Relaxed point defects in NiCo2Ge7 (I4/mmm)

Each is one defect in a periodic cell, named by the atoms that it adds and removes. Nearby atoms may have rearranged, and its site needn't be the most stable one. Unless it was free, the lattice is the bulk crystal's, which may come from another functional.

As in place of one Co atom (AsCo15Ge56Ni8), relaxed in r2SCAN:
80
Lattice="-8.3832 8.3832 0 0 -8.3832 -8.3919 -16.7663 -16.7663 -16.7838" pbc="T T T"
Ge -15.64 -23.582 -23.638
Ge -19.534 -19.565 -22.358
Co -15.426 -20.958 -20.98
Ge -16.749 -18.914 -20.984
Ge -18.924 -16.766 -20.996
Co -20.938 -15.415 -20.963
Ni -16.851 -16.766 -19.693
Ge -13.905 -19.572 -19.597
Ge -22.342 -13.966 -19.636
Ge -19.563 -13.949 -19.644
Ge -15.64 -15.199 -18.321
Ge -24.023 -9.95 -18.321
Ge -18.267 -15.377 -18.13
Ni -20.942 -12.62 -18.129
As -14.284 -16.766 -16.784
Co -11.016 -16.766 -16.784
Ge -12.455 -14.721 -16.784
Co -16.849 -13.853 -16.784
Ge -14.68 -12.611 -16.784
Ge -18.838 -12.524 -16.784
Co -16.707 -11.261 -16.784
Ge -20.838 -10.429 -16.784
Ge -9.677 -15.37 -15.413
Ni -12.559 -12.53 -15.439
Ge -18.06 -9.78 -15.413
Ge -15.335 -9.774 -15.422
Ge -16.763 -12.554 -14.678
Ge -8.38 -12.596 -14.678
Ge -20.807 -8.383 -14.665
Ge -12.59 -8.383 -14.668
Ge -22.288 -5.577 -13.97
Ge -19.534 -5.584 -13.967
Ge -13.958 -11.184 -13.932
Ge -11.18 -11.2 -13.923
Ni -16.708 -8.383 -13.886
Ge -13.958 -5.583 -13.932
Co -9.7 -12.575 -12.588
Co -7.043 -12.575 -12.588
Ge -8.366 -10.531 -12.583
Co -12.555 -9.734 -12.604
Ge -10.541 -8.383 -12.572
Co -12.555 -7.032 -12.604
Ge -16.749 -6.235 -12.592
Ge -14.58 -8.383 -12.538
Ni -8.325 -8.383 -11.289
Ge -11.151 -11.182 -11.209
Ge -5.575 -11.184 -11.244
Ge -13.905 -5.577 -11.205
Ge -11.151 -5.584 -11.209
Ge -12.424 -8.383 -10.511
Ge -16.763 -4.171 -10.498
Ge -8.38 -4.213 -10.498
Ge -9.677 -6.987 -9.763
Ge -6.951 -6.992 -9.753
Ge -18.06 -1.396 -9.763
Ge -15.335 -1.391 -9.753
Ni -12.559 -4.147 -9.737
Ge -9.884 -1.39 -9.738
Co -5.515 -8.383 -8.392
Co -2.913 -8.383 -8.392
Ge -4.216 -6.323 -8.392
Co -8.324 -5.505 -8.392
Ge -10.455 -4.242 -8.392
Ge -6.296 -4.155 -8.392
Co -8.466 -2.913 -8.392
Ge -12.599 -2.06 -8.392
Ge -6.951 -6.992 -7.031
Ge -1.501 -6.993 -7.045
Ni -4.175 -4.237 -7.047
Ge -9.884 -1.39 -7.045
Ge -7.257 -1.567 -6.855
Ge -5.521 -2.806 -5.578
Ni -8.467 0 -5.483
Ge -11.18 2.817 -5.531
Co -1.317 -4.192 -4.196
Co -4.172 -1.351 -4.179
Ge -6.197 0 -4.246
Ge -8.366 2.148 -4.191
Ge -2.796 -2.817 -2.861
Ge -4.207 0 -2.116

As in place of one Ni atom (AsCo16Ge56Ni7), relaxed in r2SCAN:
80
Lattice="-8.3832 8.3832 0 0 -8.3832 -8.3919 -16.7663 -16.7663 -16.7838" pbc="T T T"
Ge -16.766 -20.985 -23.053
Ge -20.985 -16.766 -23.053
Ge -22.354 -13.97 -22.298
Co -15.424 -20.932 -20.966
Ge -16.766 -18.917 -21
Ge -18.917 -16.766 -21
Co -20.932 -15.424 -20.966
Ni -16.766 -16.766 -19.715
Ge -13.95 -19.583 -19.612
Ge -22.354 -13.971 -19.592
Ge -19.583 -13.95 -19.612
Ge -15.389 -18.144 -18.234
Ge -18.144 -15.389 -18.234
Ge -15.389 -15.389 -18.234
Ni -20.958 -12.575 -18.11
Ge -18.162 -9.778 -18.075
Co -13.875 -16.766 -16.85
Ge -12.56 -14.709 -16.777
Co -16.766 -13.875 -16.85
Ge -18.824 -12.56 -16.777
Ge -14.709 -12.56 -16.777
Ge -20.943 -10.441 -16.777
Co -16.766 -11.258 -16.745
Co -19.641 -8.383 -16.745
Ge -15.23 -15.23 -15.625
Ni -12.575 -12.575 -15.445
Ge -18.156 -9.773 -15.39
Ge -15.377 -9.773 -15.39
Ge -18.156 -6.994 -15.39
Ge -15.377 -6.994 -15.39
Ge -8.383 -12.548 -14.661
Ge -12.548 -8.383 -14.661
Ge -13.957 -11.192 -13.945
Ge -11.179 -11.179 -13.906
Ni -16.766 -8.383 -13.909
Ge -19.575 -5.574 -13.945
Ge -13.957 -5.574 -13.945
Co -12.601 -9.726 -12.574
Ge -14.615 -8.383 -12.608
Co -12.601 -7.041 -12.574
Ge -16.766 -6.232 -12.608
Co -18.109 -4.217 -12.574
Co -15.424 -4.217 -12.574
Ge -8.383 -10.577 -12.459
Ge -10.577 -8.383 -12.459
Ge -11.179 -11.179 -11.2
Ge -5.588 -11.179 -11.2
Ge -13.95 -5.567 -11.22
Ge -11.179 -5.588 -11.2
Ni -8.383 -8.383 -11.075
Ge -12.577 -8.383 -10.499
Ge -16.766 -4.194 -10.499
Ge -9.778 -6.988 -9.683
Ge -6.988 -6.988 -9.683
Ni -12.575 -4.192 -9.718
Ge -15.371 -1.395 -9.683
Co -2.892 -8.383 -8.458
Co -8.383 -2.892 -8.458
Ge -4.206 -6.326 -8.385
Co -8.383 -5.508 -8.353
Ge -10.441 -4.206 -8.385
Ge -6.326 -4.206 -8.385
Ge -12.59 -2.057 -8.385
Co -13.892 0 -8.353
Ge -1.536 -6.847 -7.233
Ge -9.919 -1.536 -7.233
Ge -6.847 -1.536 -7.233
Ni -4.192 -4.192 -7.053
As -8.383 0 -5.796
Ge -2.809 -2.809 -5.553
Ge -5.587 -2.796 -5.514
Ge -11.179 2.796 -5.514
Co -1.343 -4.166 -4.182
Co -4.166 -1.343 -4.182
Ge -6.189 0 -4.067
Ge -8.383 2.194 -4.067
Ge -2.817 -2.817 -2.828
Ge -4.189 0 -2.107
Ge -8.383 4.194 -2.107
Ge -1.377 -1.377 -1.451

As in place of one Ge atom (AsCo16Ge55Ni8), relaxed in r2SCAN:
80
Lattice="-8.3832 8.3832 0 0 -8.3832 -8.3919 -16.7663 -16.7663 -16.7838" pbc="T T T"
Ge -22.351 -13.971 -22.329
Ge -16.77 -18.914 -20.976
Ge -18.911 -16.766 -20.98
Co -20.955 -15.443 -20.97
Co -23.823 -12.575 -20.976
Ni -16.769 -16.771 -19.657
Ge -13.964 -19.568 -19.617
Ge -22.348 -13.965 -19.617
Ge -19.563 -13.964 -19.616
Ge -12.574 -16.768 -18.879
Ge -15.369 -15.396 -18.155
Ge -18.149 -15.378 -18.148
Ni -20.962 -12.575 -18.101
Ge -23.76 -9.78 -18.147
Ge -18.149 -9.772 -18.148
Ge -12.573 -14.723 -16.784
Co -16.76 -13.913 -16.784
Ge -18.808 -12.575 -16.784
As -14.752 -12.575 -16.784
Co -16.76 -11.236 -16.784
Ge -20.956 -10.434 -16.784
Co -22.285 -8.397 -16.784
Co -19.629 -8.393 -16.784
Ge -15.369 -15.396 -15.413
Ge -9.779 -15.374 -15.424
Ni -12.571 -12.575 -15.433
Ge -18.149 -9.772 -15.42
Ge -15.369 -9.753 -15.413
Ge -16.754 -12.575 -14.682
Ge -8.388 -12.575 -14.686
Ge -20.957 -8.385 -14.688
Ge -13.964 -5.582 -13.951
Ge -13.968 -11.179 -13.937
Ge -11.193 -11.179 -13.948
Ni -16.769 -8.378 -13.91
Ge -19.576 -5.587 -13.948
Co -9.72 -12.575 -12.598
Co -7.057 -12.575 -12.591
Ge -8.387 -10.531 -12.592
Co -12.572 -9.706 -12.579
Ge -14.623 -8.383 -12.588
Ge -10.528 -8.383 -12.588
Co -12.572 -7.06 -12.597
Ge -16.77 -6.235 -12.592
Ni -8.386 -8.378 -11.265
Ge -11.18 -11.185 -11.224
Ge -5.585 -11.179 -11.239
Ge -13.968 -5.588 -11.239
Ge -11.193 -5.587 -11.228
Ge -4.191 -8.382 -10.487
Ge -16.754 -4.192 -10.494
Ge -8.388 -4.192 -10.49
Ge -9.779 -6.99 -9.751
Ge -6.994 -6.986 -9.755
Ge -15.369 -1.37 -9.763
Ge -9.779 -1.393 -9.751
Ni -12.571 -4.192 -9.743
Co -5.518 -8.37 -8.392
Co -2.863 -8.374 -8.392
Ge -4.189 -6.332 -8.392
Co -8.377 -5.519 -8.392
Ge -10.428 -4.192 -8.392
Ge -6.337 -4.192 -8.392
Co -8.377 -2.864 -8.392
Ge -12.573 -2.044 -8.392
Ni -4.196 -4.192 -7.074
Ge -6.994 -6.986 -7.029
Ge -1.383 -6.995 -7.028
Ge -9.779 -1.393 -7.032
Ge -6.994 -1.397 -7.029
Ge -12.574 0.002 -6.296
Ge -5.581 -2.801 -5.559
Ge -2.797 -2.802 -5.56
Ge -11.18 2.802 -5.56
Ni -8.386 -0.005 -5.518
Co -4.189 -1.323 -4.205
Ge -6.24 0 -4.196
Ge -8.387 2.148 -4.192
Co -9.72 4.192 -4.185
Ge -2.809 -2.796 -2.836
